Relaxed surfaces of Ir3Si5 (P21/c)

Miller indices refer to the conventional cell with roughly a = 6.4 Å, b = 14.2 Å, c = 11.6 Å, beta = 116.5°. A slab's termination, or an adsorbate's site, needn't be the most stable one. Unless it was free, the lattice is the bulk crystal's, which may come from another functional.

A (13-1) slab (72 Ir and 120 Si atoms), relaxed in r2SCAN:
192
Lattice="10.4242 0 0 -2.3417 23.8445 0 0 0 27.7986" pbc="T T F"
Si -0.129 15.238 7.36
Ir 2.028 16.219 7.851
Si 6.37 14.292 8.179
Si 4.471 15.981 8.163
Ir 7.683 12.094 8.28
Si 3.009 18.335 8.288
Si -0.444 11.501 8.375
Ir 0.971 13.421 8.483
Ir -0.88 17.221 8.495
Si 2.126 9.075 8.557
Ir 5.366 18.301 8.632
Si 7.958 9.798 8.717
Ir -0.191 9.184 8.788
Si 5.244 12.275 8.96
Ir 8.709 14.467 9.096
Si 5.809 8.745 9.223
Ir 3.95 10.176 9.301
Si -0.457 19.419 9.331
Si 3.528 5.868 9.403
Si 2.753 12.23 9.419
Si -1.708 21.492 9.449
Si 6.497 20.359 9.486
Ir 1.387 6.958 9.579
Si 9.31 7.136 9.566
Si 7.628 18.055 9.551
Si 2.403 14.911 9.702
Si 1.125 17.304 9.676
Si 5.498 2.028 9.791
Ir 3.482 3.491 9.785
Si 1.307 4.572 10.043
Si 7.555 5.542 9.955
Ir -0.107 23.157 10.034
Ir 1.846 19.501 10.148
Ir 4.666 14.506 10.253
Ir 6.54 10.821 10.419
Si 4.212 19.39 10.436
Ir 5.486 6.779 10.521
Si 3.479 8.148 10.535
Si 5.462 16.847 10.45
Si 8.249 12.42 10.627
Si 0.108 13.799 10.563
Si -1.062 16.184 10.557
Si 9.847 3.016 10.702
Si 7.028 14.826 10.722
Si 3.077 1.406 10.843
Si 5.388 4.423 10.806
Ir 7.468 3.214 10.855
Si 0.346 9.948 10.943
Si 4.871 22.841 10.943
Ir 2.668 23.812 11.029
Ir 8.22 19.757 11.119
Si 1.428 21.691 11.102
Ir 9.058 0.809 11.602
Ir 2.562 11.054 11.611
Si 0.978 0.306 11.723
Si 0.192 6.548 11.668
Ir 8.242 7.041 11.732
Ir 1.124 15.855 11.655
Ir 7.533 16.949 11.817
Ir 5.608 20.741 11.804
Si 6.696 1.284 11.97
Si 2.967 3.863 12.026
Si 7.342 9.3 12.003
Si 3.725 13.115 11.968
Si 2.384 18.088 11.97
Si -0.007 19.627 11.966
Si 4.932 10.818 12.056
Ir -0.261 12.018 12.11
Si 3.62 15.817 12.084
Ir 1.751 8.27 12.164
Ir 6.199 13.115 12.268
Si 7.201 22.378 12.33
Si 8.716 4.814 12.371
Ir 4.724 17.925 12.372
Ir 0.671 4.326 12.496
Ir -0.899 21.888 12.477
Si 5.918 7.334 12.804
Ir 4.69 5.143 12.986
Ir -0.887 9.211 13.044
Si 6.981 19.023 13.017
Si 4.314 0.754 13.133
Si 6.583 3.687 13.124
Si 2.506 6.225 13.142
Si 0.272 14.151 13.205
Ir 2.164 1.915 13.266
Si 10.117 2.301 13.287
Si -0.967 16.567 13.294
Si 8.345 12.834 13.394
Si 7.102 15.195 13.376
Si 3.881 20.702 13.434
Si 3.093 9.7 13.549
Si 1.815 12.111 13.519
Ir 1.924 22.177 13.477
Ir 0.775 18.102 13.642
Si 8.236 0.383 13.806
Ir 2.631 14.399 13.782
Ir 5.452 9.446 14.017
Si -0.154 23.462 13.992
Ir 7.308 5.742 14.157
Si 4.99 14.144 14.249
Ir 6.159 1.668 14.321
Si 6.267 11.733 14.28
Si 4.201 3.143 14.364
Si 0.98 8.649 14.423
Si -0.262 11.011 14.405
Si 9.05 7.277 14.505
Si -2.034 21.544 14.511
Ir 5.918 21.93 14.533
Si 7.811 9.693 14.593
Si 5.577 17.62 14.657
Si 1.5 20.157 14.675
Si 3.768 23.09 14.666
Si 1.101 4.821 14.782
Ir 8.969 14.634 14.755
Ir 3.393 18.702 14.812
Si 2.165 16.51 14.994
Ir 8.981 1.956 15.322
Ir 7.412 19.519 15.302
Ir 3.359 5.919 15.426
Si -0.633 19.031 15.427
Si 0.881 1.467 15.468
Ir 1.884 10.73 15.53
Ir 6.331 15.574 15.635
Si 4.463 8.028 15.714
Ir 8.344 11.826 15.689
Si 3.15 13.027 15.743
Si 8.09 4.217 15.833
Si 5.698 5.756 15.829
Si 4.357 10.73 15.83
Si 0.741 14.545 15.796
Si 5.115 19.981 15.773
Si 1.386 22.56 15.828
Ir 2.474 3.103 15.995
Ir 0.549 6.895 15.981
Ir 6.959 7.99 16.144
Ir -0.16 16.804 16.066
Si 7.89 17.296 16.131
Si 7.105 23.539 16.075
Ir 5.521 12.79 16.187
Ir -0.975 23.036 16.197
Si 6.654 2.153 16.697
Ir -0.138 4.087 16.679
Ir 5.415 0.032 16.77
Si 3.212 1.003 16.856
Si 7.737 13.897 16.855
Ir 0.615 20.631 16.944
Si 2.695 19.422 16.992
Si 5.005 22.438 16.956
Si 1.054 9.018 17.077
Si -1.765 20.828 17.097
Si 9.144 7.66 17.242
Si 7.975 10.046 17.235
Si -0.166 11.424 17.172
Si 2.62 6.997 17.348
Si 4.603 15.697 17.264
Ir 2.597 17.065 17.277
Si 3.871 4.455 17.363
Ir 1.542 13.023 17.38
Ir 3.416 9.339 17.545
Ir 6.236 4.344 17.65
Ir 8.19 0.687 17.764
Si 0.527 18.302 17.844
Si 6.775 19.273 17.755
Ir 4.601 20.353 18.014
Si 2.584 21.816 18.007
Si 6.957 6.54 18.123
Si 5.68 8.933 18.097
Si 0.455 5.79 18.248
Si -1.227 16.708 18.233
Ir 6.695 16.886 18.219
Si 9.79 2.352 18.35
Si 1.586 3.485 18.312
Si 5.329 11.614 18.379
Si 4.555 17.976 18.395
Si 8.54 4.426 18.468
Ir 4.133 13.669 18.497
Si 2.274 15.1 18.575
Ir -0.626 9.378 18.702
Si 2.838 11.569 18.839
Ir 8.274 14.66 19.01
Si 0.124 14.047 19.082
Ir 2.717 5.544 19.167
Si 5.956 14.77 19.241
Ir 8.963 6.624 19.303
Ir 7.111 10.423 19.316
Si 8.526 12.343 19.424
Si 5.073 5.51 19.511
Ir 0.4 11.75 19.518
Si 3.612 7.864 19.636
Si 1.712 9.552 19.619
Ir 6.054 7.625 19.947
Si 8.212 8.606 20.438

A (14-2) slab (96 Ir and 160 Si atoms), relaxed in r2SCAN:
256
Lattice="12.8934 0 0 -2.4449 25.0581 0 0 0 26.8938" pbc="T T F"
Ir 3.749 15.098 7.377
Si 5.853 15.972 7.853
Si 1.119 22.799 8.041
Si 10.309 2.369 8.052
Ir 4.586 12.255 8.056
Si 4.155 24.692 8.081
Si 0.07 0.717 8.248
Si 7.072 3.701 8.219
Si 7.621 19.296 8.156
Si 0.58 4.743 8.35
Si 3.427 17.221 8.291
Ir 5.521 18.314 8.334
Si 3.313 2.397 8.538
Si -0.549 12.055 8.508
Si 7.217 22.69 8.452
Ir -0.918 23.872 8.497
Si 4.058 6.022 8.561
Si 6.775 12.725 8.641
Ir 4.229 0.11 8.735
Ir 8.13 1.58 8.691
Si 8.623 9.313 8.657
Ir 10.117 11.245 8.73
Ir -0.367 14.482 8.72
Ir 10.692 0.046 8.789
Ir 1.808 6.624 8.827
Si 1.834 8.998 8.933
Si 10.268 13.663 8.911
Si 1.967 15.151 8.899
Si 9.756 6.015 9.019
Si 1.61 18.812 8.982
Ir 8.889 21.03 9.026
Ir 2.39 21.052 8.985
Si 9.764 23.24 8.991
Ir 10.585 8.212 9.249
Si 5.809 1.811 9.315
Ir 4.899 4.03 9.304
Ir 11.359 4.2 9.299
Ir 4.044 8.225 9.317
Si 5.15 10.31 9.317
Si 4.632 14.196 9.28
Ir 4.931 22.677 9.279
Si 9.182 15.873 9.396
Ir 0.973 2.623 9.454
Si -0.506 6.714 9.5
Si 0.055 16.846 9.462
Ir 9.305 18.249 9.51
Si 4.646 20.227 9.491
Ir 7.534 5.446 9.676
Si 2.122 0.569 9.848
Si 3.099 12.03 9.817
Ir 6.896 14.864 9.784
Si 7.114 17.329 9.757
Si 10.894 20.062 9.803
Si 6.144 24.603 9.792
Si 9.073 3.674 9.92
Si 2.715 23.273 9.875
Si 2.602 4.514 9.986
Ir 7.413 10.846 10.051
Ir 0.969 10.89 10.057
Si 11.597 1.955 10.213
Si 11.633 10.141 10.17
Si 5.958 7.195 10.331
Si 0.885 13.3 10.3
Ir 2.314 16.98 10.433
Si 4.535 17.797 10.623
Si -1.091 23.146 10.707
Ir 8.185 8.002 10.793
Si 9.596 11.873 10.848
Si -1.217 14.985 10.891
Ir 3.035 14.219 11.001
Si 7.898 20.407 11.021
Si 4.349 0.432 11.106
Si 7.857 1.76 11.123
Si 1.462 21.394 11.091
Si 8.432 24.49 11.055
Si 7.318 12.991 11.226
Ir 9.404 14.232 11.241
Si 10.848 18.048 11.346
Si 5.733 4.843 11.399
Si 12.204 4.928 11.449
Si 3.268 7.676 11.396
Ir 3.479 10.213 11.425
Ir 2.964 19.538 11.432
Ir 5.592 2.341 11.648
Ir 1.008 6.852 11.569
Si 10.468 8.31 11.556
Ir 9.584 22.415 11.556
Si 4.643 23.199 11.565
Ir -0.799 20.933 11.681
Ir 5.627 20.99 11.671
Si 0.72 1.79 11.825
Si 1.207 9.224 11.794
Si 5.813 10.877 11.842
Si 5.311 14.695 11.812
Ir -0.149 16.847 11.949
Ir 6.297 16.832 11.928
Ir 1.552 3.989 12.034
Ir 7.99 3.985 12.071
Si 8.454 9.945 12.092
Si 0.693 19.031 12.107
Si 8.977 6.118 12.19
Ir 6.229 24.839 12.202
Ir -0.195 24.967 12.19
Si 0.134 11.647 12.272
Ir 8.687 18.453 12.302
Si 7.253 22.613 12.326
Ir 2.316 23.424 12.345
Si 3.822 12.509 12.433
Ir 11.347 1.222 12.467
Si 3.334 2.494 12.541
Ir 0.359 14.008 12.456
Ir 10.767 10.625 12.58
Si 2.103 15.891 12.558
Si 8.5 15.985 12.594
Si 11.004 13.189 12.737
Si 6.96 7.805 12.784
Si 6.385 19.046 12.824
Si 9.992 20.344 12.785
Si 10.441 24.458 12.825
Si 6.378 0.376 12.907
Ir 4.857 6.604 12.886
Si 3.458 21.326 12.862
Ir 11.232 6.579 13.016
Si 2.58 5.851 13.127
Si 4.711 9.028 13.169
Ir 6.085 12.789 13.22
Si 0.039 22.758 13.177
Si 9.781 2.957 13.268
Si 8.337 13.609 13.626
Ir 12.033 3.777 13.674
Si 0.514 7.538 13.724
Si 2.74 18.866 13.717
Si 2.644 10.715 13.767
Ir 6.886 9.987 13.877
Ir 0.367 9.962 14.008
Si -1.154 16.19 13.987
Si -0.679 20.298 14.032
Si 11.158 8.761 14.11
Si 5.232 17.166 14.068
Si 5.681 21.28 14.109
Si 9.288 22.578 14.069
Si 7.114 3.377 14.157
Si 9.618 0.581 14.3
Si 3.121 0.675 14.335
Ir 7.351 5.941 14.313
Ir 4.865 2.558 14.437
Si 1.89 14.072 14.353
Ir 6.77 15.344 14.426
Si 1.402 4.057 14.461
Ir 0.464 18.2 14.549
Si 5.09 4.919 14.621
Si 8.42 19.011 14.568
Ir 6.986 23.17 14.591
Si 9.141 10.448 14.704
Ir 2.975 16.657 14.704
Ir 9.444 16.785 14.691
Si 9.663 6.621 14.802
Ir 10.128 12.581 14.822
Si 2.087 22.593 14.786
Ir 3.672 12.577 14.859
Ir 2.928 24.777 14.945
Ir 9.376 24.792 14.965
Si -0.086 1.871 15.082
Si 12.305 5.689 15.052
Si 4.018 7.342 15.1
Si 4.504 14.776 15.069
Ir -0.368 14.225 15.245
Ir 10.045 20.634 15.223
Ir 3.579 20.691 15.213
Si 7.65 8.256 15.338
Ir 4.216 9.714 15.325
Si 11.03 18.425 15.329
Ir 6.089 19.209 15.338
Si 5.914 11.638 15.445
Ir 1.745 6.353 15.469
Si 1.957 8.89 15.498
Si -0.508 11.723 15.495
Ir -0.184 22.086 15.462
Si 4.825 23.576 15.548
Ir 8.714 2.334 15.653
Si 10.799 3.575 15.668
Si 10.261 14.806 15.77
Si 0.875 16.134 15.788
Si 7.24 17.134 15.839
Si 1.318 20.23 15.802
Ir 2.189 2.347 15.893
Si 7.775 21.217 15.872
Si 6.441 1.581 16.003
Si 8.522 4.693 16.046
Ir 9.932 8.564 16.1
Si 3.87 18.478 16.186
Si -1.755 23.827 16.271
Ir 0.466 24.644 16.461
Si 4.339 3.266 16.594
Si -0.734 9.371 16.563
Si 6.485 6.425 16.724
Si 6.521 14.611 16.68
Ir 4.255 5.676 16.837
Ir 10.705 5.72 16.842
Si 2.623 12.052 16.907
Si 9.045 12.892 16.974
Si 3.102 15.997 17.046
Si 0.065 18.351 17.019
Ir 11.222 1.702 17.11
Si 2.125 4.536 17.077
Si 9.528 17.021 17.102
Si 4.778 21.562 17.091
Si 8.559 24.295 17.137
Ir 10.584 11.12 17.217
Si 5.73 9.852 17.394
Ir 4.252 13.942 17.44
Si -1.867 21.397 17.403
Ir 6.368 23.375 17.384
Si 2.724 24.778 17.432
Si 8.936 0.693 17.498
Si 0.592 2.37 17.614
Si 0.074 6.256 17.577
Ir 1.181 8.341 17.577
Ir 7.533 8.354 17.645
Ir 6.758 12.365 17.594
Ir 0.325 12.536 17.59
Si -0.584 14.755 17.579
Ir 10.742 18.947 17.615
Si 8.362 10.551 17.875
Si 5.908 18.384 17.903
Ir 0.39 20.572 17.909
Ir 6.784 20.594 17.868
Si 1.169 22.811 17.912
Si 3.257 1.415 17.995
Si 7.849 2.903 17.983
Si 3.39 7.568 17.961
Ir 3.416 9.942 18.066
Ir 7.426 16.519 18.105
Ir 5.592 2.084 18.174
Ir 8.001 5.32 18.163
Si 9.495 7.252 18.236
Ir 9.987 14.986 18.203
Ir 0.995 16.456 18.158
Si 11.343 3.841 18.252
Si 1.166 10.544 18.333
Si 5.773 4.511 18.386
Si 1.911 14.169 18.356
Ir 3.697 17.752 18.397
Si 8.456 18.934 18.442
Si 4.645 11.823 18.544
Si 5.154 15.849 18.646
Ir 10.152 23.31 18.56
Si -0.647 24.403 18.603
Si 11.045 12.865 18.674
Si 8.052 22.328 18.738
Ir 0.638 4.311 18.837
Si 7.809 14.197 18.841
Si -1.376 16.932 18.813
Si 1.66 18.825 18.853
Si 12.265 0.594 19.041
Ir 1.475 1.468 19.516

A (12-1) slab (72 Ir and 120 Si atoms), relaxed in r2SCAN:
192
Lattice="10.4242 0 0 -1.5612 19.1072 0 0 0 28.8414" pbc="T T F"
Si 6.632 8.914 7.317
Ir 2.869 6.738 7.369
Si -0.167 13.62 7.352
Ir 2.005 14.664 7.647
Si 4.798 5.44 7.719
Si 2.993 16.823 7.659
Si 4.452 14.546 7.984
Ir 5.357 16.907 7.985
Si 4.523 8.203 8.082
Ir -0.893 15.761 8.083
Si -0.079 1.051 8.195
Si 6.339 12.942 8.334
Ir 1.47 2.849 8.392
Si 6.515 19.079 8.441
Si 9.057 6.555 8.504
Ir 6.699 6.805 8.494
Ir 7.372 10.726 8.513
Si -0.457 18.076 8.473
Si -0.697 10.29 8.625
Ir 0.905 12.019 8.736
Si 2.296 5.053 8.839
Si 7.623 16.819 8.946
Si 1.128 16.07 9.237
Ir 4.231 3.656 9.254
Ir 8.677 13.095 9.286
Ir 1.842 18.335 9.26
Si 6.448 2.683 9.376
Si 2.206 7.699 9.376
Si 7.962 8.687 9.573
Si 5.121 11.171 9.576
Si 4.208 18.313 9.552
Si 2.986 1.573 9.72
Ir 8.254 4.557 9.697
Ir -0.086 8.224 9.743
Si 2.428 13.613 9.672
Si 0.187 4.114 9.849
Si 5.925 5.116 9.961
Si 1.741 10.204 10.003
Si 5.45 15.846 10.058
Ir 3.911 9.16 10.158
Ir 8.226 18.787 10.168
Ir 4.68 13.525 10.33
Si -1.069 15.125 10.293
Si 5.764 7.713 10.537
Ir 7.18 0.785 10.642
Si 7.02 13.91 10.732
Si 8.781 2.476 10.825
Si 0.171 12.818 10.772
Ir 0.686 2.037 11.021
Ir 1.402 6.021 11.02
Si 9.362 6.402 11.036
Si 0.003 18.824 11.012
Ir 6.569 9.922 11.121
Si 3.542 4.84 11.161
Si 8.246 11.565 11.212
Si 2.367 17.321 11.329
Ir 7.533 16.185 11.372
Ir 1.103 15.072 11.46
Ir 4.715 17.266 11.738
Si 3.426 7.421 11.841
Si 7.488 4.606 11.937
Si 0.331 9.168 11.931
Si 3.599 15.132 11.867
Ir 3.504 2.535 11.961
Ir 5.387 5.971 12.148
Si 5.438 1.065 12.21
Si 1.427 3.891 12.196
Si 3.677 12.459 12.226
Si 6.98 18.445 12.182
Ir 2.546 10.36 12.363
Ir 6.197 12.51 12.559
Ir -0.243 11.438 12.694
Si 4.938 10.267 12.789
Si -0.956 16.07 12.844
Si 5.353 3.652 12.957
Si 7.337 8.754 13.043
Ir 0.756 17.664 13
Si 10.003 2.142 13.093
Ir 7.522 2.496 13.095
Ir 8.2 6.459 13.129
Si 0.156 6.016 13.276
Si 0.277 13.729 13.324
Si 7.103 14.795 13.262
Ir 1.727 7.753 13.434
Si 3.039 0.809 13.54
Si 8.338 12.501 13.744
Ir 2.624 14.076 13.848
Si 1.843 11.789 14.042
Si 5.553 17.391 14.035
Ir 3.378 18.492 13.966
Ir 9.519 8.831 14.098
Si 2.991 3.408 14.188
Si 8.715 4.415 14.316
Si 5.91 6.998 14.288
Si 4.986 13.923 14.318
Ir 9.008 0.316 14.36
Ir 0.636 3.944 14.481
Si 3.096 9.443 14.524
Si -0.633 18.952 14.525
Si 2.173 16.369 14.554
Si 6.652 0.852 14.654
Ir 8.988 14.535 14.744
Si 2.53 5.976 14.806
Si 6.24 11.578 14.799
Ir 4.705 4.875 14.876
Ir 5.458 9.291 14.993
Si -0.256 10.866 15.097
Si 6.604 3.451 15.301
Ir 6.355 15.614 15.407
Si 7.805 9.638 15.517
Si 0.98 8.572 15.58
Si 7.927 17.351 15.565
Ir 2.122 1.764 15.746
Si 10.065 2.118 15.749
Ir -0.117 16.908 15.712
Ir 7.327 5.703 15.841
Si 0.746 14.613 15.799
Si 4.29 0.608 15.885
Si 9.038 7.297 15.997
Ir 8.325 11.929 16.147
Si 3.145 13.1 16.053
Ir 1.885 10.857 16.283
Ir 5.536 13.007 16.478
Si 8.217 0.368 16.645
Si 4.205 3.195 16.631
Si 4.405 10.908 16.615
Si 1.103 4.922 16.66
Ir 2.696 17.396 16.694
Ir 6.14 1.725 16.88
Si 7.751 14.199 16.91
Si 0.595 18.761 16.905
Si 4.483 8.235 16.975
Si 4.656 15.946 17.001
Ir 3.367 6.101 17.103
Ir 6.979 8.295 17.382
Si 5.716 6.046 17.512
Ir 0.549 7.182 17.469
Si -0.163 11.802 17.629
Ir 1.513 13.445 17.721
Si 4.54 18.527 17.68
Ir 8.957 2.223 17.821
Si 8.079 4.543 17.829
Si -1.28 16.964 17.805
Ir 6.681 17.346 17.822
Si 0.863 1.784 18.016
Si 1.063 9.457 18.109
Si 7.912 10.549 18.069
Ir 2.464 3.474 18.199
Si 2.318 15.654 18.305
Si 9.152 8.242 18.549
Ir 3.402 9.842 18.511
Ir -0.144 4.58 18.674
Ir 4.171 14.207 18.683
Si 2.632 7.521 18.784
Si 6.341 13.162 18.838
Si 2.158 18.25 18.88
Si 9.457 0.145 18.992
Si 6.658 2.687 19.121
Ir 8.168 15.142 19.099
Ir -0.172 18.81 19.145
Si 5.655 9.754 19.169
Si 3.875 5.054 19.289
Si 2.962 12.196 19.265
Si 0.121 14.68 19.268
Si 3.195 1.577 19.466
Si 5.876 15.668 19.465
Ir 5.412 0.604 19.588
Ir 6.24 5.032 19.582
Si 6.954 7.296 19.604
Ir -0.595 10.272 19.556
Si 0.459 6.548 19.895
Si 5.786 18.314 20.002
Ir 7.177 11.347 20.105
Si 8.779 13.077 20.216
Ir 0.71 12.641 20.329
Ir 1.384 16.562 20.348
Si -0.975 16.811 20.338
Ir 8.174 1.411 20.449
Si 1.568 4.287 20.4
Si 8.539 5.291 20.368
Si 1.743 10.425 20.508
Si 9.723 3.209 20.646
Ir 8.975 7.606 20.759
Si 3.559 15.164 20.76
Ir 2.726 6.46 20.856
Si 3.63 8.821 20.857
Si 3.285 17.927 21.122
Si 5.089 6.543 21.183
Ir 6.078 8.703 21.194
Si 8.25 9.747 21.489
Si 1.45 14.453 21.524
Ir 5.214 16.629 21.473

A (100) slab (48 Ir and 80 Si atoms), relaxed in r2SCAN:
128
Lattice="11.5626 0 0 0 14.2235 0 0 0 25.2165" pbc="T T F"
Ir 11.512 8.584 7.441
Si 10.178 10.642 7.443
Si 4.397 10.693 7.443
Ir 5.73 12.751 7.441
Ir 5.631 8.609 7.473
Ir 11.412 12.726 7.473
Si 8.636 2.853 7.638
Si 2.854 4.259 7.638
Si 0.888 0.722 7.76
Si 4.855 0.771 7.783
Si 10.637 6.34 7.783
Si 6.669 6.39 7.76
Si 7.457 0.125 7.976
Si 1.675 6.987 7.976
Si 9.83 0.124 8.086
Si 4.049 6.988 8.086
Ir 6.498 2.321 8.418
Ir 10.775 2.293 8.407
Ir 0.717 4.791 8.418
Ir 4.994 4.818 8.407
Si 9.881 8.596 9.016
Si 7.389 8.659 8.991
Si 1.608 12.676 8.991
Si 4.099 12.739 9.016
Ir 2.884 0.604 9.254
Ir 8.665 6.507 9.254
Si 1.035 9.282 9.372
Ir 2.919 10.683 9.436
Ir 8.7 10.652 9.436
Si 6.816 12.053 9.372
Si 4.806 9.253 9.563
Si 10.588 12.083 9.563
Si 0.99 2.114 9.99
Ir 2.858 3.514 10.006
Ir 8.64 3.598 10.006
Si 6.772 4.998 9.99
Si 4.767 2.196 10.113
Si 10.549 4.916 10.113
Ir 2.934 7.736 10.202
Ir 8.715 13.6 10.202
Si 7.386 1.518 10.423
Si 1.604 5.594 10.423
Si 9.932 1.571 10.485
Si 4.151 5.541 10.485
Ir 6.614 9.477 11.134
Ir 10.818 9.455 11.073
Ir 0.833 11.858 11.134
Ir 5.036 11.88 11.073
Si 7.41 7.284 11.239
Si 9.949 7.259 11.238
Si 1.628 14.051 11.239
Si 4.167 14.076 11.238
Si 0.973 7.908 11.604
Si 6.754 13.428 11.604
Si 4.857 7.985 11.772
Si 10.638 13.35 11.772
Si 8.783 10.638 11.92
Si 3.002 10.697 11.92
Ir 5.751 1.332 12.198
Ir 0.073 1.41 12.184
Ir 5.854 5.702 12.184
Ir 11.532 5.779 12.198
Si 2.253 3.128 12.274
Si 8.034 3.984 12.274
Si 0.66 10.24 12.942
Si 6.441 11.096 12.942
Ir 8.725 8.444 13.018
Ir 2.84 8.522 13.032
Ir 8.621 12.814 13.032
Ir 2.943 12.891 13.018
Si 5.692 3.526 13.296
Si 11.474 3.586 13.296
Si 9.619 0.873 13.445
Si 3.837 6.239 13.445
Si 1.94 0.796 13.613
Si 7.721 6.316 13.613
Si 4.527 0.147 13.979
Si 7.066 0.172 13.977
Si 1.285 6.939 13.977
Si 10.308 6.965 13.979
Ir 3.658 2.343 14.144
Ir 7.861 2.365 14.083
Ir 2.08 4.746 14.083
Ir 9.439 4.769 14.144
Si 4.543 8.682 14.731
Si 10.325 12.653 14.731
Si 7.09 8.63 14.793
Si 1.308 12.706 14.793
Ir 11.542 0.624 15.014
Ir 5.76 6.488 15.014
Si 9.708 9.307 15.103
Si 3.927 12.028 15.103
Si 1.923 9.225 15.226
Ir 0.055 10.626 15.21
Ir 5.836 10.71 15.21
Si 7.704 12.11 15.226
Si 9.669 2.141 15.654
Si 3.888 4.971 15.654
Si 1.878 2.171 15.844
Ir 5.776 3.541 15.78
Ir 11.557 3.571 15.78
Si 7.659 4.941 15.844
Ir 0.029 7.716 15.962
Ir 5.81 13.619 15.962
Si 4.595 1.484 16.201
Si 7.086 1.547 16.225
Si 1.305 5.564 16.225
Si 10.376 5.627 16.201
Ir 3.701 9.405 16.809
Ir 7.977 9.433 16.799
Ir 2.196 11.902 16.799
Ir 9.482 11.93 16.809
Si 4.645 7.236 17.131
Si 10.427 14.099 17.131
Si 7.019 7.237 17.241
Si 1.237 14.099 17.241
Si 9.62 7.883 17.433
Si 3.839 13.452 17.433
Si 2.025 7.834 17.457
Si 7.806 13.502 17.457
Si 5.84 9.965 17.579
Si 0.058 11.371 17.579
Ir 8.844 1.497 17.744
Ir 3.063 5.615 17.744
Ir 2.964 1.473 17.776
Si 4.297 3.53 17.774
Si 10.078 3.582 17.774
Ir 8.745 5.639 17.776

A (010) slab (24 Ir and 40 Si atoms), relaxed in r2SCAN:
64
Lattice="6.4268 0 0 1.2661 10.347 0 0 0 28.4917" pbc="T T F"
Ir 2.06 7.654 7.326
Si 6.523 3.363 7.419
Si 6.29 7.31 7.678
Ir 5.329 5.17 8.327
Ir 0.791 1.326 8.405
Si 3.018 5.832 8.382
Si 1.392 9.43 8.566
Si 3.907 3.289 8.991
Si 4.949 1.199 9.073
Ir 1.634 4.077 9.304
Ir 5.544 9.235 9.361
Si 2.202 0.052 9.876
Si 5.071 6.91 9.905
Ir 2.972 8.009 10.111
Si 0.68 2.146 10.541
Si 5.923 4.413 10.477
Si 1.827 5.94 10.798
Si 7.117 8.233 10.867
Ir 4.845 2.38 11.351
Si 2.675 3.479 11.433
Si 5.542 10.318 11.596
Ir 6.127 6.248 11.99
Ir 2.239 1.178 12.117
Si 3.852 6.944 12.235
Si 2.761 9.246 12.305
Si 6.327 0.973 12.837
Si 4.716 4.461 12.919
Ir 2.352 5.231 12.993
Ir 6.907 9.006 13.044
Si 1.353 3.176 13.804
Ir 5.478 2.662 14.243
Si 7.126 6.679 14.186
Ir 2.898 7.835 14.249
Si 3.28 1.505 14.305
Si 5.2 8.35 14.688
Ir 3.061 3.833 15.448
Ir 4.933 0.057 15.499
Si 2.135 9.635 15.573
Si 3.746 6.146 15.654
Si 5.341 4.072 16.187
Si 6.432 1.77 16.257
Ir 6.086 6.352 16.374
Ir 2.28 1.074 16.502
Si 1.696 5.144 16.896
Ir 2.264 7.553 17.141
Si 6.521 8.653 17.058
Si 3.27 3.059 17.624
Si 4.408 0.766 17.694
Si 4.527 7.32 17.95
Si 3.342 9.586 18.015
Ir 5.552 2.835 18.38
Si 1.225 1.737 18.587
Si 6.049 5.225 18.616
Ir 1.698 4.062 19.131
Ir 5.481 9.251 19.188
Si 2.369 6.372 19.419
Si 1.327 8.462 19.501
Si 3.972 4.257 19.925
Si 5.598 0.659 20.11
Ir 4.638 6.499 20.086
Ir 2.749 10.344 20.165
Si 2.444 2.136 20.814
Si 3.942 8.537 21.072
Ir 4.641 2.481 21.166
